Relaxed structures: R-3m CuRhO2(10-14) on Fm-3m BaS(100)

2 cells of CuRhO2(10-14) on 2 of BaS(100), with [20-2-1] along [001]; the film is strained by +4.0% and −4.8% in the plane and +1.3% along its normal. The learned potential PET-MAD placed the film on the substrate, for up to three pairs of terminations. DFT then relaxed up to 6 Å on each side of the interface, with the rest of the substrate held and the rest of the film rigid, and the same atoms of each slab alone.

The interface (12 Ba, 20 Cu, 40 O, 20 Rh and 12 S atoms), relaxed in r2SCAN+rVV10:
104
Lattice="4.517 4.517 0 -4.517 4.517 0 0 0 53.76" pbc="T T F"
S 0.002 0.002 6.845
Ba -2.255 2.259 6.839
S 0.002 4.519 6.845
Ba -2.255 6.776 6.839
Ba 0.004 0.004 9.979
S -2.257 2.264 9.97
S 2.26 2.264 9.97
Ba 0.004 4.521 9.979
S 0 0 13.187
Ba -2.259 2.259 13.187
Ba 2.259 2.259 13.187
S 0 4.517 13.187
Ba 0 0 16.381
S -2.259 2.259 16.381
S 2.259 2.259 16.381
Ba 0 4.517 16.381
Ba -2.23 2.267 19.511
S 0.031 4.543 19.534
Ba -2.296 6.733 19.622
S -0.035 8.979 19.6
S -2.085 2.411 22.503
Ba 0.098 4.612 22.727
Ba -0.09 8.834 22.848
S 2.043 2.055 22.984
Cu -2.071 2.631 24.648
O 2.141 4.559 24.558
O -0.028 6.722 24.603
Rh 2.642 2.691 25.299
Cu 3.544 4.99 25.649
Rh 0.553 5.202 25.712
O 0.602 0.861 26.348
O -1.731 3.016 26.403
O 1.048 3.432 26.491
O -1.234 5.726 26.521
Rh -0.187 2.315 27.501
Rh -2.47 4.535 27.478
Cu 2.096 4.362 27.695
Cu -0.356 6.849 27.668
O 3.098 5.604 28.618
O 0.815 7.883 28.608
O 1.259 1.49 28.735
O -1.027 3.761 28.74
Rh 0.023 0.287 29.823
Rh -2.25 2.534 29.815
Cu 2.292 2.539 29.788
Cu -0.003 4.804 29.814
O 3.308 3.579 30.879
O 1.049 5.838 30.879
O -0.832 1.693 31.052
O -3.091 3.951 31.052
Cu 0.201 2.726 32.107
Cu -2.058 4.984 32.107
Rh 2.457 4.986 32.109
Rh 0.199 7.244 32.109
O 1.231 3.761 33.166
O -1.028 6.019 33.166
O 3.866 4.133 33.338
O 1.607 6.391 33.338
Cu 0.382 0.649 34.394
Cu -1.876 2.907 34.394
Rh 2.639 2.909 34.396
Rh 0.38 5.167 34.396
O 1.412 1.684 35.452
O -0.846 3.942 35.452
O 1.789 4.314 35.625
O -0.469 6.573 35.625
Rh 0.562 3.09 36.682
Rh -1.697 5.349 36.682
Cu 2.822 5.347 36.68
Cu 0.564 7.606 36.68
O -0.665 1.865 37.739
O -2.923 4.124 37.739
O 1.97 2.237 37.911
O -0.288 4.496 37.911
Rh 0.743 1.013 38.969
Rh -1.515 3.272 38.969
Cu 3.004 3.27 38.967
Cu 0.745 5.529 38.967
O 4.034 4.305 40.025
O 1.775 6.564 40.025
O -0.107 2.419 40.198
O -2.365 4.677 40.198
Cu 0.927 3.452 41.253
Cu -1.332 5.71 41.253
Rh 3.183 5.712 41.255
Rh 0.925 7.97 41.255
O 1.96 4.489 42.323
O -0.299 6.747 42.323
O 0.101 0.37 42.459
O -2.157 2.629 42.459
Cu 1.173 1.447 43.466
Cu -1.085 3.706 43.466
Rh 3.402 3.674 43.579
Rh 1.144 5.933 43.579
O 2.195 2.47 44.564
O -0.064 4.728 44.564
O 2.603 5.132 44.739
O 0.344 7.391 44.739
Cu -0.691 1.84 45.229
Cu -2.95 4.099 45.229
Rh 0.915 3.451 45.896
Rh -1.343 5.71 45.896
O 1.99 2.268 46.942
O -0.269 4.527 46.942

The strained slab of R-3m CuRhO2(10-14) alone (20 Cu, 40 O and 20 Rh atoms), relaxed in r2SCAN+rVV10:
80
Lattice="4.517 4.517 0 -4.517 4.517 0 0 0 35.84" pbc="T T F"
O 2.112 4.417 6.737
O -0.147 6.675 6.737
Cu 3.617 4.978 7.599
Cu 1.358 7.236 7.599
Rh 2.713 2.758 7.69
Rh 0.455 5.016 7.69
O 0.624 0.875 8.447
O -1.634 3.133 8.447
O 1.074 3.417 8.722
O -1.184 5.676 8.722
Rh -0.202 2.273 9.649
Rh -2.46 4.531 9.648
Cu 2.026 4.445 9.889
Cu -0.233 6.703 9.889
O 3.09 5.602 10.794
O 0.832 7.861 10.794
O 1.23 1.473 10.897
O -1.028 3.731 10.897
Cu 2.272 2.534 11.947
Cu 0.014 4.793 11.947
Rh 0.012 0.265 11.995
Rh -2.247 2.524 11.995
O 3.301 3.559 13.052
O 1.043 5.817 13.052
O -0.839 1.673 13.224
O -3.097 3.931 13.224
Cu 0.194 2.706 14.28
Cu -2.064 4.964 14.28
Rh 2.451 4.966 14.282
Rh 0.193 7.224 14.282
O 1.224 3.74 15.338
O -1.034 5.999 15.338
O 3.86 4.113 15.511
O 1.601 6.371 15.511
Cu 0.376 0.629 16.567
Cu -1.882 2.887 16.567
Rh 2.632 2.889 16.569
Rh 0.374 5.147 16.569
O 1.406 1.663 17.625
O -0.853 3.922 17.625
O 1.783 4.294 17.797
O -0.476 6.553 17.797
Rh 0.556 3.07 18.855
Rh -1.703 5.329 18.855
Cu 2.816 5.327 18.853
Cu 0.558 7.586 18.853
O -0.671 1.845 19.911
O -2.93 4.104 19.911
O 1.964 2.217 20.084
O -0.294 4.476 20.084
Rh 0.737 0.993 21.142
Rh -1.521 3.251 21.142
Cu 2.997 3.25 21.14
Cu 0.739 5.509 21.14
O 4.027 4.285 22.198
O 1.769 6.543 22.198
O -0.113 2.399 22.37
O -2.371 4.657 22.37
Cu 0.92 3.432 23.426
Cu -1.338 5.69 23.426
Rh 3.177 5.691 23.428
Rh 0.918 7.95 23.428
O 1.953 4.468 24.496
O -0.305 6.727 24.496
O 0.095 0.35 24.632
O -2.164 2.609 24.632
Cu 1.167 1.427 25.639
Cu -1.091 3.686 25.639
Rh 3.396 3.654 25.752
Rh 1.138 5.913 25.752
O 2.188 2.45 26.737
O -0.07 4.708 26.737
O 2.596 5.112 26.911
O 0.338 7.37 26.911
Cu -0.698 1.82 27.402
Cu -2.956 4.079 27.402
Rh 0.909 3.431 28.069
Rh -1.35 5.69 28.069
O 1.983 2.248 29.114
O -0.275 4.507 29.114
